Relaxed point defects in Ti2GeSi3 (Pmmn)

Each is one defect in a periodic cell, named by the atoms that it adds and removes. Nearby atoms may have rearranged, and its site needn't be the most stable one. Unless it was free, the lattice is the bulk crystal's, which may come from another functional.

Pt in place of one Si atom (Ge16PtSi47Ti32), relaxed in PBEsol:
96
Lattice="7.0793 -7.1529 0 0 -14.3058 0 0 -28.6116 -13.6015" pbc="T T T"
Si 4.427 -43.813 -13.598
Si 0.885 -40.244 -13.594
Si 4.427 -40.234 -13.598
Si 0.885 -36.671 -13.598
Si 4.422 -36.66 -13.598
Si 0.885 -33.07 -13.598
Si 4.422 -33.081 -13.598
Si 0.885 -29.496 -13.594
Ti 4.435 -42.023 -11.629
Ti 0.885 -38.451 -11.62
Ti 4.425 -38.447 -11.615
Ti 0.885 -34.87 -11.621
Ti 4.414 -34.87 -11.629
Ti 0.885 -31.29 -11.62
Ti 4.425 -31.294 -11.615
Ti 0.885 -27.717 -11.609
Ge 6.195 -40.235 -11.029
Ge 2.654 -36.659 -11.029
Ge 6.189 -36.634 -10.972
Ge 2.654 -33.082 -11.029
Ge 6.189 -33.107 -10.972
Ge 2.66 -29.481 -10.972
Ge 6.195 -29.506 -11.029
Ge 2.66 -25.954 -10.972
Si 6.175 -38.47 -9.318
Si 2.664 -34.87 -9.319
Si 2.674 -31.317 -9.318
Si 6.175 -31.271 -9.318
Si 6.185 -27.717 -9.319
Si 2.674 -24.118 -9.318
Si 6.277 -34.87 -9.141
Si 2.572 -27.717 -9.141
Ti 4.428 -36.651 -8.774
Ti 0.885 -33.093 -8.78
Ti 4.428 -33.09 -8.774
Ti 0.885 -29.627 -8.836
Ti 4.421 -29.498 -8.774
Ti 4.421 -25.937 -8.774
Ti 0.885 -25.808 -8.836
Ti 0.885 -22.341 -8.78
Pt 0.885 -27.717 -6.855
Si 6.221 -33.103 -6.796
Si 4.425 -31.294 -6.806
Si 2.628 -29.485 -6.796
Si 6.192 -29.503 -6.801
Si 4.422 -27.717 -6.792
Si 2.628 -25.95 -6.796
Si 6.192 -25.932 -6.801
Si 0.885 -24.128 -6.81
Si 4.425 -24.141 -6.806
Si 2.657 -22.35 -6.801
Si 6.221 -22.332 -6.796
Si 0.885 -20.565 -6.804
Si 4.427 -20.565 -6.792
Si 2.657 -18.779 -6.801
Si 0.885 -17.001 -6.81
Ti 6.2 -27.717 -4.823
Ti 2.654 -24.134 -4.828
Ti 6.195 -24.148 -4.828
Ti 2.65 -20.565 -4.823
Ti 6.12 -20.565 -4.774
Ti 2.654 -16.995 -4.828
Ti 6.195 -16.981 -4.828
Ti 2.729 -13.412 -4.774
Si 0.885 -15.171 -4.432
Si 0.885 -11.652 -4.432
Si 4.435 -25.922 -4.286
Si 0.885 -22.352 -4.286
Si 4.414 -22.36 -4.286
Si 0.885 -18.777 -4.286
Si 4.414 -18.769 -4.286
Si 4.435 -15.207 -4.286
Ge 0.885 -13.412 -2.661
Ge 4.425 -24.141 -2.578
Ge 0.885 -20.565 -2.581
Ge 4.407 -20.565 -2.578
Ge 0.885 -16.954 -2.628
Ge 4.425 -16.988 -2.578
Ge 4.442 -13.412 -2.578
Ge 0.885 -9.87 -2.628
Ti 6.191 -22.348 -1.98
Ti 2.644 -18.769 -1.979
Ti 6.191 -18.781 -1.98
Ti 2.658 -15.195 -1.98
Ti 6.205 -15.207 -1.979
Ti 2.658 -11.628 -1.98
Ti 6.205 -11.616 -1.979
Ti 2.644 -8.055 -1.979
Si 6.193 -20.565 -0.002
Si 2.654 -16.976 -0.002
Si 6.195 -17 -0.002
Si 2.656 -13.412 -0.002
Si 6.2 -13.412 -0.003
Si 2.654 -9.847 -0.002
Si 6.195 -9.823 -0.002
Si 2.649 -6.259 -0.003
